Relaxed point defects in InNaP2S6 (R3)

Each is one defect in a periodic cell, named by the atoms that it adds and removes. Nearby atoms may have rearranged, and its site needn't be the most stable one. Unless it was free, the lattice is the bulk crystal's, which may come from another functional.

One In vacancy (In4Na5P10S30, charge +1, atomic moments summing to 1.3 μB), loosely relaxed in r2SCAN+rVV10:
49
Lattice="0 -7.2052 -6.5644 9.3598 -5.4039 0 -3.1199 -9.0065 6.5644" pbc="T T T"
P 3.271 -9.078 -5.429
S 7.303 -12.932 -4.88
S 4.16 -10.801 -4.843
S 1.404 -8.945 -4.739
S 5.199 -16.275 -1.754
S 2.169 -14.345 -1.699
S 5.032 -12.551 -1.691
S -1.134 -12.419 -1.689
S 2.031 -10.988 -1.69
S 8.271 -10.961 -1.676
S 5.311 -8.984 -1.727
S -0.878 -8.929 -1.651
S 1.928 -7.063 -1.692
S 8.067 -7.036 -1.707
S 5.081 -5.608 -1.631
S 2.307 -3.62 -1.635
P 6.277 -17.891 -1.161
P 3.085 -12.617 -1.117
P -0.003 -7.178 -1.111
P 6.166 -7.244 -1.11
In 3.138 -16.158 -0.082
Na -0.175 -14.493 -0.001
In -0.001 -10.774 0.036
In 6.209 -10.832 -0.033
Na 3.074 -9.019 -0.027
Na -0.003 -3.376 -0.01
Na 6.241 -14.377 0.055
In 3.112 -5.458 0.093
P 6.222 -17.967 1.065
P 3.076 -12.617 1.119
P 6.197 -7.285 1.107
P -0.007 -7.149 1.122
S 4.27 -17.844 1.616
S -2.445 -14.358 1.58
S 7.09 -9.024 1.645
S 1.138 -16.396 1.673
S 3.958 -14.34 1.702
S 1.127 -12.52 1.676
S 7.418 -12.48 1.709
S -2.066 -10.967 1.72
S 4.142 -10.99 1.692
S 0.875 -8.872 1.744
S 4.264 -7.19 1.738
S 1.03 -5.491 1.701
S 5.448 -12.394 4.729
S 2.046 -10.747 4.845
S -0.905 -9.326 4.778
P 0.119 -10.919 5.472
Na 3.373 -12.76 6.531

One In vacancy (In4Na5P10S30, charge -1, atomic moments summing to 1.3 μB), relaxed in r2SCAN+rVV10:
49
Lattice="0 -7.2052 -6.5644 9.3598 -5.4039 0 -3.1199 -9.0065 6.5644" pbc="T T T"
P 3.217 -9.055 -5.445
S 4.178 -10.761 -4.867
S 7.286 -12.91 -4.837
S 1.342 -8.943 -4.816
S 5.201 -16.311 -1.707
S 2.184 -14.364 -1.666
S 5.022 -12.526 -1.691
S -1.139 -12.419 -1.669
S 2.02 -10.992 -1.703
S 8.267 -10.945 -1.688
S 5.335 -8.977 -1.708
S -0.863 -8.926 -1.662
S 1.923 -7.033 -1.677
S 8.085 -7.01 -1.726
S 5.086 -5.604 -1.648
S 2.297 -3.613 -1.63
P 6.259 -17.964 -1.132
P 3.075 -12.623 -1.123
P -0.013 -7.163 -1.12
P 6.203 -7.22 -1.122
Na 3.078 -9.007 -0.091
In 3.145 -16.24 -0.046
Na -0.198 -14.522 -0.019
Na 6.237 -14.388 0.003
In 6.221 -10.815 -0.019
Na -0.01 -3.36 -0.039
In -0.01 -10.795 0.051
In 3.14 -5.4 0.11
P 6.256 -17.991 1.105
P 3.082 -12.627 1.102
P 6.212 -7.251 1.116
P -0.01 -7.169 1.108
S 1.134 -16.385 1.633
S 4.126 -10.973 1.64
S 4.303 -17.87 1.66
S -2.31 -14.3 1.707
S 3.989 -14.335 1.681
S 1.135 -12.547 1.669
S 7.414 -12.516 1.696
S -2.07 -10.926 1.696
S 7.094 -9.009 1.653
S 0.912 -8.882 1.694
S 4.252 -7.206 1.69
S 1.004 -5.499 1.668
S 5.48 -12.473 4.811
S 2.023 -10.787 4.875
S -1.032 -9.326 4.857
P 0.069 -10.868 5.457
Na 3.377 -12.762 6.532

One In vacancy (In4Na5P10S30, charge -3), relaxed in r2SCAN+rVV10:
49
Lattice="0 -7.2052 -6.5644 9.3598 -5.4039 0 -3.1199 -9.0065 6.5644" pbc="T T T"
P 3.196 -9.079 -5.431
S 4.26 -10.762 -4.911
S 7.251 -12.911 -4.793
S 1.367 -8.999 -4.735
S 8.083 -7.039 -1.761
S 5.204 -16.293 -1.673
S 2.172 -14.371 -1.653
S 5.005 -12.522 -1.688
S -1.138 -12.381 -1.659
S 2.001 -11.007 -1.69
S 8.263 -10.925 -1.677
S 5.29 -8.99 -1.683
S -0.875 -8.907 -1.651
S 1.913 -7.018 -1.68
S 5.086 -5.635 -1.664
S 2.309 -3.623 -1.61
P 6.247 -17.989 -1.131
P 3.061 -12.634 -1.113
P 6.24 -7.237 -1.138
P -0.015 -7.147 -1.127
In 3.141 -16.309 -0.05
Na 3.055 -9.002 -0.115
Na -0.257 -14.562 -0.047
Na 6.207 -14.368 -0.006
In 6.208 -10.774 -0.022
Na 0.01 -3.281 -0.027
In -0.055 -10.795 0.078
In 3.194 -5.365 0.12
P 6.291 -18.003 1.12
P 3.071 -12.629 1.108
P -0.005 -7.154 1.097
P 6.21 -7.224 1.115
S 4.321 -17.895 1.643
S 1.139 -16.394 1.615
S 4.101 -10.964 1.63
S 7.083 -9.006 1.647
S 4.22 -7.241 1.647
S 3.98 -14.328 1.687
S 1.123 -12.56 1.667
S 7.416 -12.504 1.682
S -2.102 -10.859 1.668
S 0.919 -8.87 1.672
S 1.001 -5.487 1.655
S -2.239 -14.241 1.784
S 5.533 -12.487 4.79
S -1.016 -9.33 4.822
S 2.045 -10.837 4.905
P 0.06 -10.841 5.453
Na 3.436 -12.804 6.496

One In vacancy (In4Na5P10S30, charge +2, atomic moments summing to 1.9 μB), loosely relaxed in r2SCAN+rVV10:
49
Lattice="0 -7.2052 -6.5644 9.3598 -5.4039 0 -3.1199 -9.0065 6.5644" pbc="T T T"
P 3.295 -9.06 -5.424
S 4.203 -10.79 -4.869
S 7.138 -12.863 -4.751
S 1.438 -9.033 -4.706
S 5.205 -16.245 -1.766
S 8.014 -7.047 -1.784
S 2.186 -14.331 -1.668
S 5.05 -12.542 -1.654
S -1.118 -12.41 -1.707
S 2.052 -10.973 -1.676
S 8.283 -10.942 -1.66
S 5.329 -8.999 -1.717
S 1.935 -7.057 -1.673
S 5.071 -5.616 -1.663
S 2.319 -3.6 -1.652
S -0.883 -8.922 -1.642
P 6.287 -17.861 -1.205
P 3.1 -12.603 -1.091
P -0.003 -7.176 -1.095
P 6.136 -7.241 -1.116
In 3.142 -16.157 -0.07
Na -0.133 -14.476 0.025
In 6.215 -10.852 0.02
In 0.021 -10.79 0.049
Na 3.072 -9.021 -0.007
Na 0.008 -3.358 -0.018
Na 6.253 -14.401 0.105
In 3.082 -5.424 0.097
P 6.19 -18.034 1.02
P 3.082 -12.616 1.139
P 6.175 -7.293 1.133
P -0.005 -7.149 1.14
S -2.553 -14.482 1.457
S 4.247 -17.877 1.579
S 1.159 -16.392 1.678
S 3.967 -14.342 1.715
S 1.135 -12.519 1.7
S 7.423 -12.473 1.731
S -2.068 -11.072 1.712
S 4.151 -10.984 1.721
S 7.115 -8.991 1.671
S 4.245 -7.168 1.749
S 1.017 -5.475 1.699
S 0.865 -8.878 1.75
S 5.422 -12.315 4.586
S 2.055 -10.747 4.826
S -0.878 -9.309 4.758
P 0.139 -10.906 5.455
Na 3.432 -12.777 6.465

One In vacancy (In4Na5P10S30, charge -2, atomic moments summing to 0.7 μB), relaxed in r2SCAN+rVV10:
49
Lattice="0 -7.2052 -6.5644 9.3598 -5.4039 0 -3.1199 -9.0065 6.5644" pbc="T T T"
P 3.22 -9.062 -5.438
S 4.221 -10.766 -4.887
S 7.204 -12.897 -4.792
S 1.367 -8.965 -4.773
S 8.064 -7.034 -1.75
S 5.207 -16.325 -1.69
S 2.181 -14.375 -1.657
S 5.011 -12.53 -1.697
S -1.123 -12.392 -1.657
S 2.008 -11.007 -1.696
S 8.259 -10.925 -1.686
S 5.286 -8.987 -1.69
S -0.875 -8.908 -1.661
S 1.911 -7.019 -1.687
S 5.083 -5.615 -1.663
S 2.303 -3.613 -1.612
P 6.27 -17.992 -1.128
P 3.068 -12.634 -1.117
P 6.209 -7.235 -1.137
P -0.019 -7.146 -1.129
Na 3.048 -9.009 -0.113
In 3.153 -16.273 -0.044
Na -0.212 -14.538 -0.026
Na 6.214 -14.377 -0.012
In 6.206 -10.79 -0.028
Na -0.005 -3.314 -0.034
In -0.032 -10.786 0.07
In 3.166 -5.39 0.11
P 6.285 -18.004 1.117
P 3.079 -12.626 1.108
P -0.013 -7.155 1.097
P 6.18 -7.233 1.114
S 4.321 -17.892 1.649
S 1.148 -16.39 1.632
S 4.113 -10.966 1.641
S 7.076 -8.996 1.646
S 3.989 -14.33 1.688
S 1.133 -12.545 1.675
S 7.409 -12.503 1.682
S -2.091 -10.885 1.68
S 0.912 -8.868 1.68
S 4.203 -7.241 1.66
S 0.998 -5.487 1.656
S -2.245 -14.261 1.77
S 5.566 -12.517 4.812
S -0.99 -9.312 4.831
S 2.043 -10.824 4.901
P 0.072 -10.852 5.457
Na 3.431 -12.792 6.492

One P vacancy (In5Na5P9S30, charge +1), loosely relaxed in r2SCAN+rVV10:
49
Lattice="0 -7.2052 -6.5644 9.3598 -5.4039 0 -3.1199 -9.0065 6.5644" pbc="T T T"
In 0.054 -7.196 -6.492
P 3.18 -8.937 -5.419
S 7.289 -12.758 -4.89
S 1.238 -8.935 -4.833
S 4.215 -10.569 -4.738
S 5.135 -16.415 -1.714
S 2.315 -14.372 -1.715
S -1.157 -12.4 -1.746
S 5.077 -12.443 -1.694
S 8.22 -11.069 -1.691
S 2.013 -11.006 -1.72
S -0.832 -8.986 -1.702
S 5.52 -9.004 -1.706
S 8.171 -6.959 -1.702
S 5.008 -5.679 -1.633
S 2.375 -3.655 -1.546
P 6.27 -18.001 -1.152
S 0.07 -7.22 -1.228
P 3.134 -12.606 -1.147
P 6.254 -7.216 -1.104
Na 0.008 -14.399 -0.188
Na 3.197 -8.966 -0.226
Na -0.01 -3.559 -0.172
Na 6.245 -14.43 -0.103
In 3.159 -16.199 0.049
In 0.025 -10.856 0.036
In 6.251 -10.84 0.091
In 3.389 -5.228 0.361
P 0.057 -7.232 1.043
P 6.284 -18.01 1.085
P 3.134 -12.608 1.086
P 6.293 -7.232 1.131
S 1.061 -5.534 1.512
S 4.155 -10.933 1.644
S 1.036 -8.902 1.56
S 4.343 -17.954 1.663
S 1.05 -16.258 1.66
S -2.147 -14.32 1.669
S 4.064 -14.307 1.686
S 7.517 -12.589 1.673
S 1.193 -12.548 1.674
S -2.043 -10.956 1.669
S 7.219 -8.94 1.696
S 4.342 -7.205 1.732
S 5.5 -12.584 4.837
S 1.97 -10.652 4.874
S -1.095 -9.29 4.854
P 0.052 -10.84 5.479
Na 3.223 -12.603 6.384

One P vacancy (In5Na5P9S30, charge +3), loosely relaxed in r2SCAN+rVV10:
49
Lattice="0 -7.2052 -6.5644 9.3598 -5.4039 0 -3.1199 -9.0065 6.5644" pbc="T T T"
Na 6.28 -10.778 -6.301
P 3.094 -9.045 -5.452
S 3.823 -10.874 -4.879
S 7.345 -12.865 -4.827
S 1.169 -8.846 -4.844
S 5.093 -12.529 -1.793
S 5.273 -8.816 -1.817
S 5.414 -5.471 -1.833
S 5.155 -16.462 -1.732
S 2.252 -14.372 -1.71
S -1.234 -12.713 -1.709
S 2.082 -10.987 -1.69
S 8.273 -7.17 -1.697
S 2.201 -3.538 -1.747
S 8.395 -11.004 -1.532
S -0.838 -8.998 -1.534
S 2.005 -7.199 -1.484
P 3.158 -12.653 -1.16
P 6.326 -7.175 -1.185
P 6.169 -18.085 -1.086
P 0.045 -7.255 -1.096
In 6.063 -10.654 -0.283
In 3.449 -5.258 -0.314
In 0.006 -11.201 -0.156
Na 6.154 -14.491 -0.087
In 3.123 -16.291 -0.028
Na 0.07 -14.518 0.15
Na 0.069 -3.573 0.103
Na 3.128 -9.125 0.201
P 6.298 -18.013 1.141
P 3.222 -12.656 1.081
P 6.224 -7.19 1.052
S 0.133 -7.615 1.152
S -1.918 -10.947 1.588
S 7.017 -8.998 1.575
S 4.254 -7.007 1.55
S 1.129 -16.498 1.715
S 4.026 -14.415 1.652
S -2.21 -14.342 1.731
S 1.292 -12.413 1.716
S 4.406 -11.099 1.669
S 4.392 -17.817 1.777
S -1.591 -6.827 1.981
S 0.235 -5.802 2.127
S 5.275 -12.606 4.933
S 1.966 -10.791 4.893
S -1.017 -9.178 4.87
P 0.011 -10.825 5.435
In -3.093 -9.009 6.554

One P vacancy (In5Na5P9S30, charge -1), loosely relaxed in r2SCAN+rVV10:
49
Lattice="0 -7.2052 -6.5644 9.3598 -5.4039 0 -3.1199 -9.0065 6.5644" pbc="T T T"
P 3.178 -9.047 -5.532
S 3.94 -10.826 -5.024
S 7.443 -12.782 -4.911
S 1.249 -8.863 -4.909
S 5.463 -5.577 -1.778
S 5.167 -16.409 -1.729
S 2.29 -14.3 -1.678
S -1.172 -12.488 -1.672
S 5.064 -12.372 -1.703
S 2.012 -10.93 -1.67
S 8.373 -7.199 -1.668
S 8.262 -11.038 -1.617
S -0.89 -8.985 -1.649
S 5.5 -8.951 -1.646
P 6.243 -18.017 -1.117
P 3.139 -12.539 -1.133
S 0.048 -7.228 -1.132
P 6.412 -7.2 -1.112
In 3.039 -5.692 -0.364
Na 6.18 -14.404 -0.169
Na 3.19 -8.882 -0.067
In 3.138 -16.202 0.004
Na 0.058 -14.382 0.048
Na 0.222 -3.686 -0.015
Na 6.215 -3.626 0.009
In -0.011 -10.812 0.054
In 6.295 -10.757 0.123
P 6.249 -18.007 1.112
P 3.153 -12.572 1.095
P 6.373 -7.234 1.131
P -0.054 -7.223 1.229
S 4.064 -14.296 1.645
S 7.337 -12.685 1.639
S -2.106 -10.922 1.639
S 4.306 -17.908 1.68
S 1.121 -16.419 1.671
S -2.204 -14.312 1.697
S 1.22 -12.503 1.71
S 4.165 -10.907 1.676
S 0.934 -8.941 1.651
S 7.343 -8.949 1.688
S 4.499 -7.158 1.769
S 0.871 -5.631 1.882
S -0.815 -12.389 4.682
S 2.008 -10.615 4.844
S 5.367 -12.552 4.891
S -0.977 -9.023 4.874
P 0.038 -10.729 5.361
In -3.04 -9.03 6.512

One P vacancy (In5Na5P9S30, charge -3), loosely relaxed in r2SCAN+rVV10:
49
Lattice="0 -7.2052 -6.5644 9.3598 -5.4039 0 -3.1199 -9.0065 6.5644" pbc="T T T"
In -0.009 -7.213 -6.507
P 3.131 -9.002 -5.452
S 4.024 -10.707 -4.887
S 1.196 -8.897 -4.856
S 7.309 -12.733 -4.84
S 2.232 -14.391 -1.684
S -1.198 -12.503 -1.657
S 5.053 -12.515 -1.716
S 2.029 -11.044 -1.747
S 2.282 -3.509 -1.71
S 5.148 -16.414 -1.649
S 5.412 -8.952 -1.604
S 8.188 -7.069 -1.642
S 5.168 -5.583 -1.604
S 8.409 -11.086 -1.386
S -0.848 -8.806 -1.403
S 1.804 -7.152 -1.421
P 3.127 -12.626 -1.166
P 6.247 -18.027 -1.079
P 6.241 -7.206 -1.039
In 3.11 -16.187 0.032
Na -0.018 -14.369 -0.012
Na 6.242 -14.409 -0.007
In 0.021 -10.619 0.022
Na 3.133 -9.033 -0.039
P 0.007 -7.21 0.015
In 2.972 -5.542 0.041
Na 0.033 -3.605 -0.011
Na 6.21 -3.612 0.001
In 6.419 -10.905 0.071
P 3.111 -12.593 1.07
P 6.224 -18.008 1.155
P 6.273 -7.207 1.195
S 0.886 -8.79 1.436
S 0.95 -5.664 1.447
S 7.578 -12.593 1.453
S 4.171 -10.975 1.645
S 4.261 -17.939 1.695
S 1.037 -16.342 1.683
S -2.251 -14.341 1.73
S 4.007 -14.327 1.675
S 1.177 -12.521 1.651
S -2.112 -10.988 1.744
S 7.201 -8.89 1.771
S 4.345 -7.133 1.758
S 5.352 -12.563 4.921
S 1.945 -10.657 4.888
S -1.08 -9.146 4.902
P -0.008 -10.79 5.442

One P vacancy (In5Na5P9S30, charge -5), loosely relaxed in r2SCAN+rVV10:
49
Lattice="0 -7.2052 -6.5644 9.3598 -5.4039 0 -3.1199 -9.0065 6.5644" pbc="T T T"
In 0.008 -7.223 -6.542
P 3.158 -8.963 -5.509
S 7.303 -12.702 -4.907
S 4.129 -10.584 -4.903
S 1.209 -8.902 -4.935
S 2.257 -14.402 -1.764
S 5.027 -12.47 -1.775
S 2.339 -3.507 -1.772
S 5.121 -16.426 -1.693
S -1.212 -12.439 -1.676
S 1.99 -11.054 -1.739
S 1.916 -7.077 -1.684
S 8.174 -7.085 -1.667
S 8.264 -11.045 -1.622
S 5.4 -8.981 -1.568
S -0.811 -8.945 -1.636
S 5.142 -5.614 -1.6
P 3.114 -12.623 -1.207
P 6.245 -18.022 -1.128
P 6.224 -7.229 -1.055
P -0.01 -7.211 -0.437
Na -0.031 -14.357 -0.194
Na 6.301 -14.364 -0.138
Na 3.037 -8.994 -0.065
Na 0.056 -3.699 -0.111
In 3.089 -16.156 0.017
In 0.068 -10.492 0.144
In 2.865 -5.612 0.088
In 6.478 -11.007 0.165
P 3.09 -12.637 1.027
P 6.2 -17.997 1.103
P 6.301 -7.218 1.169
S 4.23 -17.981 1.631
S 0.978 -16.242 1.599
S 4.067 -14.353 1.601
S 1.168 -12.701 1.606
S 7.333 -12.654 1.635
S 4.066 -10.987 1.599
S 1.115 -5.379 1.648
S -2.229 -14.313 1.662
S -2.185 -10.96 1.699
S 1.026 -9.022 1.724
S 7.282 -8.868 1.739
S 4.381 -7.164 1.748
S -1.108 -9.158 4.818
S 5.358 -12.571 4.89
S 1.957 -10.62 4.853
P 0.001 -10.777 5.383
Na 3.071 -12.611 6.449

One P vacancy (In5Na5P9S30, charge +2, atomic moments summing to 0.6 μB), loosely relaxed in r2SCAN+rVV10:
49
Lattice="0 -7.2052 -6.5644 9.3598 -5.4039 0 -3.1199 -9.0065 6.5644" pbc="T T T"
Na 6.274 -10.728 -6.348
P 3.146 -9.02 -5.455
S 7.349 -12.798 -4.854
S 3.858 -10.863 -4.922
S 1.245 -8.766 -4.798
S 5.167 -16.39 -1.764
S 2.051 -10.956 -1.791
S 5.511 -8.935 -1.773
S 2.045 -7.086 -1.753
S 5.492 -5.528 -1.836
S 2.231 -14.318 -1.731
S -1.242 -12.635 -1.732
S 5.082 -12.455 -1.739
S -0.779 -8.958 -1.685
S 2.197 -3.514 -1.694
S 8.389 -7.209 -1.592
P 3.129 -12.578 -1.188
P 6.421 -7.221 -1.156
P 6.172 -18.028 -1.123
S -0.848 -5.655 -1.132
P 0.212 -7.363 -0.923
In 3.464 -5.324 -0.373
In -0.028 -11.013 -0.228
Na 3.24 -9.004 -0.167
In 3.149 -16.215 -0.082
Na 6.253 -14.396 -0.121
In -3.08 -16.182 0.015
In 6.14 -10.731 -0.019
Na 0.037 -14.462 0.129
Na 0.17 -3.623 0.39
P 3.101 -12.558 1.045
P 6.278 -17.956 1.108
S 0.746 -7.964 1.078
P 6.267 -7.18 1.074
S -1.947 -10.899 1.547
S 4.278 -7.024 1.496
S 4.001 -14.281 1.601
S 1.163 -12.384 1.643
S 4.121 -10.908 1.642
S 4.37 -17.744 1.733
S 1.193 -16.467 1.686
S -2.246 -14.285 1.73
S 7.043 -8.941 1.725
S 7.002 -12.538 1.954
S -0.463 -6.851 2.344
S 5.262 -12.563 4.95
S 1.963 -10.756 4.861
S -1.008 -9.147 4.89
P 0.021 -10.799 5.439

One P vacancy (In5Na5P9S30, charge -2, atomic moments summing to 0.7 μB), loosely relaxed in r2SCAN+rVV10:
49
Lattice="0 -7.2052 -6.5644 9.3598 -5.4039 0 -3.1199 -9.0065 6.5644" pbc="T T T"
In 0.003 -7.209 -6.507
P 3.123 -9.015 -5.452
S 4.018 -10.726 -4.879
S 7.31 -12.755 -4.847
S 1.191 -8.903 -4.847
S 5.15 -16.402 -1.663
S 2.239 -14.374 -1.678
S -1.193 -12.488 -1.663
S 5.052 -12.501 -1.713
S 2.033 -11.014 -1.736
S 2.272 -3.529 -1.693
S 5.424 -8.961 -1.624
S 8.183 -7.057 -1.648
S 5.154 -5.593 -1.62
S -0.829 -8.783 -1.356
S 1.764 -7.135 -1.38
S 8.411 -11.093 -1.341
P 3.121 -12.61 -1.157
P 6.244 -18.015 -1.086
P 6.243 -7.207 -1.047
In 3.113 -16.199 0.027
Na -0.019 -14.375 -0.011
Na 6.209 -14.41 -0.01
In 0.014 -10.683 0.021
Na 3.173 -9.03 -0.032
P 0.005 -7.195 0.023
Na 0.023 -3.569 -0.008
Na 6.215 -3.613 -0.009
In 6.348 -10.889 0.054
In 3.042 -5.511 0.062
P 6.228 -18.014 1.149
P 3.112 -12.603 1.079
P 6.266 -7.219 1.188
S 7.616 -12.573 1.441
S 0.865 -8.771 1.394
S 0.948 -5.677 1.4
S 4.27 -17.938 1.696
S 1.042 -16.363 1.678
S -2.246 -14.342 1.733
S 3.999 -14.333 1.689
S 1.178 -12.512 1.665
S -2.101 -10.983 1.722
S 4.178 -10.982 1.656
S 7.187 -8.915 1.76
S 4.336 -7.141 1.76
S 5.371 -12.56 4.918
S 1.94 -10.664 4.883
S -1.076 -9.158 4.895
P -0.009 -10.802 5.442

One S vacancy (In5Na5P10S29, charge +2), loosely relaxed in r2SCAN+rVV10:
49
Lattice="0 -7.2052 -6.5644 9.3598 -5.4039 0 -3.1199 -9.0065 6.5644" pbc="T T T"
In 9.137 -12.521 -6.275
P 3.094 -9.027 -5.577
S 4.043 -10.707 -5.044
S 1.176 -8.935 -4.909
S 7.104 -12.708 -4.77
S 2.274 -3.661 -1.888
S -1.223 -12.386 -1.713
S 5.078 -12.43 -1.679
S 2.004 -11.095 -1.709
S 8.275 -10.997 -1.697
S -0.767 -8.982 -1.72
S 5.472 -8.941 -1.681
S 1.967 -7.051 -1.717
S 4.978 -16.505 -1.642
S 8.213 -6.978 -1.553
S 5.125 -5.586 -1.633
S 2.369 -14.459 -1.548
P 6.231 -18.026 -1.094
P 3.159 -12.636 -1.076
P 0.018 -7.204 -1.141
P 6.246 -7.186 -1.047
Na -0.033 -14.36 -0.191
Na 6.314 -14.402 -0.176
Na 3.131 -9.065 -0.17
Na -0.053 -3.653 -0.021
In 0.042 -10.805 0.058
In 6.27 -10.807 0.078
In 3.135 -5.598 0.113
In 3.384 -16.021 0.344
P 6.266 -18.013 1.14
P 0.031 -7.224 1.094
P 3.163 -12.55 1.158
P 6.204 -7.235 1.186
S 1.006 -16.36 1.433
S -2.15 -14.32 1.71
S 7.452 -12.562 1.677
S 1.214 -12.546 1.723
S -2.089 -10.939 1.665
S 4.164 -10.878 1.689
S 0.962 -8.932 1.677
S 4.258 -7.241 1.747
S 1.062 -5.566 1.678
S 4.323 -17.989 1.759
S 4.182 -14.192 1.842
S 7.169 -8.913 1.764
S -1.121 -9.218 4.6
S 5.484 -12.634 4.918
P -0.56 -10.882 5.379
Na 3.129 -12.51 6.386

One S vacancy (In5Na5P10S29, charge -2), loosely relaxed in r2SCAN+rVV10:
49
Lattice="0 -7.2052 -6.5644 9.3598 -5.4039 0 -3.1199 -9.0065 6.5644" pbc="T T T"
In 0.18 -6.938 -6.056
P 3.2 -9.135 -5.451
S 4.274 -10.787 -4.913
S 7.04 -12.857 -4.68
S 1.344 -9.247 -4.749
S 5.191 -16.259 -1.683
S 4.996 -12.49 -1.683
S -1.155 -12.396 -1.681
S 1.979 -11.036 -1.714
S 8.235 -10.951 -1.728
S 5.426 -8.956 -1.702
S -0.87 -8.912 -1.704
S 1.903 -6.994 -1.749
S 2.321 -3.633 -1.652
S 2.195 -14.392 -1.638
S 5.098 -5.627 -1.648
S 8.169 -6.915 -1.539
P -0.02 -7.157 -1.168
P 6.234 -17.929 -1.112
P 3.054 -12.638 -1.105
P 6.257 -7.192 -1.059
Na 3.067 -9.013 -0.246
Na -0.016 -3.506 -0.107
In 3.172 -16.302 0.009
Na -0.135 -14.462 -0.04
Na 6.202 -14.344 -0.026
In -0.078 -10.776 0.047
In 6.197 -10.791 0.013
In 3.162 -5.394 0.119
P 6.371 -18.03 1.126
P 3.061 -12.615 1.119
P -0.002 -7.171 1.061
P 6.13 -7.257 1.174
S 4.371 -17.924 1.631
S 1.051 -16.424 1.64
S 4.073 -10.928 1.619
S -2.086 -10.798 1.627
S 0.938 -8.873 1.622
S 4.139 -7.311 1.637
S 0.992 -5.499 1.637
S 3.976 -14.308 1.715
S 1.112 -12.517 1.683
S 7.423 -12.502 1.666
S 7.084 -8.986 1.693
S 5.443 -12.396 4.725
S -1.021 -9.313 4.836
S 2.021 -10.773 4.878
P 0.061 -10.859 5.438
Na 3.325 -12.713 6.451

One S vacancy (In5Na5P10S29, charge +1, atomic moments summing to 0.6 μB), loosely relaxed in r2SCAN+rVV10:
49
Lattice="0 -7.2052 -6.5644 9.3598 -5.4039 0 -3.1199 -9.0065 6.5644" pbc="T T T"
In 9.312 -12.606 -6.444
P 3.117 -9.04 -5.562
S 4.058 -10.726 -4.972
S 7.23 -12.738 -4.875
S 1.213 -8.938 -4.874
S 2.239 -3.646 -1.773
S -1.251 -12.388 -1.698
S 5.063 -12.446 -1.676
S 1.993 -11.074 -1.691
S 8.267 -11.004 -1.694
S -0.804 -8.981 -1.702
S 5.422 -8.968 -1.688
S 1.949 -7.066 -1.716
S 8.19 -7.043 -1.656
S 5.129 -5.603 -1.689
S 4.958 -16.474 -1.619
S 2.339 -14.443 -1.546
P 6.193 -18.02 -1.088
P 3.141 -12.628 -1.075
P 0.01 -7.21 -1.133
P 6.24 -7.208 -1.107
Na -0.045 -14.386 -0.161
Na 6.281 -14.408 -0.14
Na 3.112 -9.023 -0.138
In 3.123 -5.485 0.048
Na -0.01 -3.62 -0.045
In 0.008 -10.807 0.068
In 6.269 -10.803 0.064
In 3.32 -16.04 0.363
P 6.246 -18.03 1.144
P 0.017 -7.217 1.102
P 6.232 -7.217 1.125
P 3.144 -12.542 1.157
S 1.024 -16.36 1.527
S -2.176 -14.333 1.703
S 7.435 -12.554 1.681
S 1.2 -12.538 1.731
S -2.107 -10.952 1.685
S 4.152 -10.871 1.68
S 0.931 -8.935 1.688
S 7.163 -8.916 1.718
S 4.288 -7.167 1.696
S 1.056 -5.57 1.685
S 4.305 -17.997 1.765
S 4.161 -14.186 1.834
S -1.194 -9.218 4.794
S 5.419 -12.593 4.89
P -0.172 -10.851 5.339
Na 3.124 -12.563 6.424

One S vacancy (In5Na5P10S29, charge -1, atomic moments summing to 0.6 μB), loosely relaxed in r2SCAN+rVV10:
49
Lattice="0 -7.2052 -6.5644 9.3598 -5.4039 0 -3.1199 -9.0065 6.5644" pbc="T T T"
P 3.149 -9.044 -5.453
S 4.107 -10.75 -4.883
S 7.177 -12.798 -4.807
S 1.24 -9.005 -4.826
S 5.186 -16.336 -1.681
S -1.168 -12.46 -1.679
S 5.027 -12.479 -1.672
S 1.994 -11.018 -1.686
S 8.253 -10.966 -1.714
S 5.4 -8.96 -1.686
S -0.851 -8.934 -1.694
S 1.92 -7.011 -1.718
S 5.125 -5.599 -1.667
S 2.291 -3.574 -1.664
S 2.236 -14.386 -1.614
S 8.168 -7.021 -1.64
P 6.237 -17.979 -1.092
P 3.085 -12.622 -1.093
P -0.013 -7.175 -1.142
P 6.235 -7.2 -1.092
Na 3.083 -9.001 -0.148
Na -0.004 -3.558 -0.065
Na -0.088 -14.442 0.009
Na 6.242 -14.388 -0.029
In 6.225 -10.804 0.031
In 3.193 -16.267 0.059
In -3.096 -16.115 0.091
In -0.052 -10.808 0.051
In 3.131 -5.39 0.071
P 6.342 -18.139 1.132
P 3.099 -12.61 1.135
P 0 -7.188 1.088
P 6.19 -7.226 1.142
S -2.074 -10.928 1.63
S 4.353 -17.959 1.654
S 1.064 -16.393 1.673
S 4.022 -14.31 1.724
S 1.154 -12.517 1.711
S 7.421 -12.516 1.682
S 4.123 -10.934 1.653
S 7.116 -8.95 1.695
S 0.922 -8.896 1.661
S 4.222 -7.205 1.664
S 1.02 -5.53 1.666
S 5.392 -12.474 4.778
S -1.041 -9.228 4.831
S 1.981 -10.701 4.884
P 0.033 -10.812 5.437
Na 3.193 -12.63 6.49
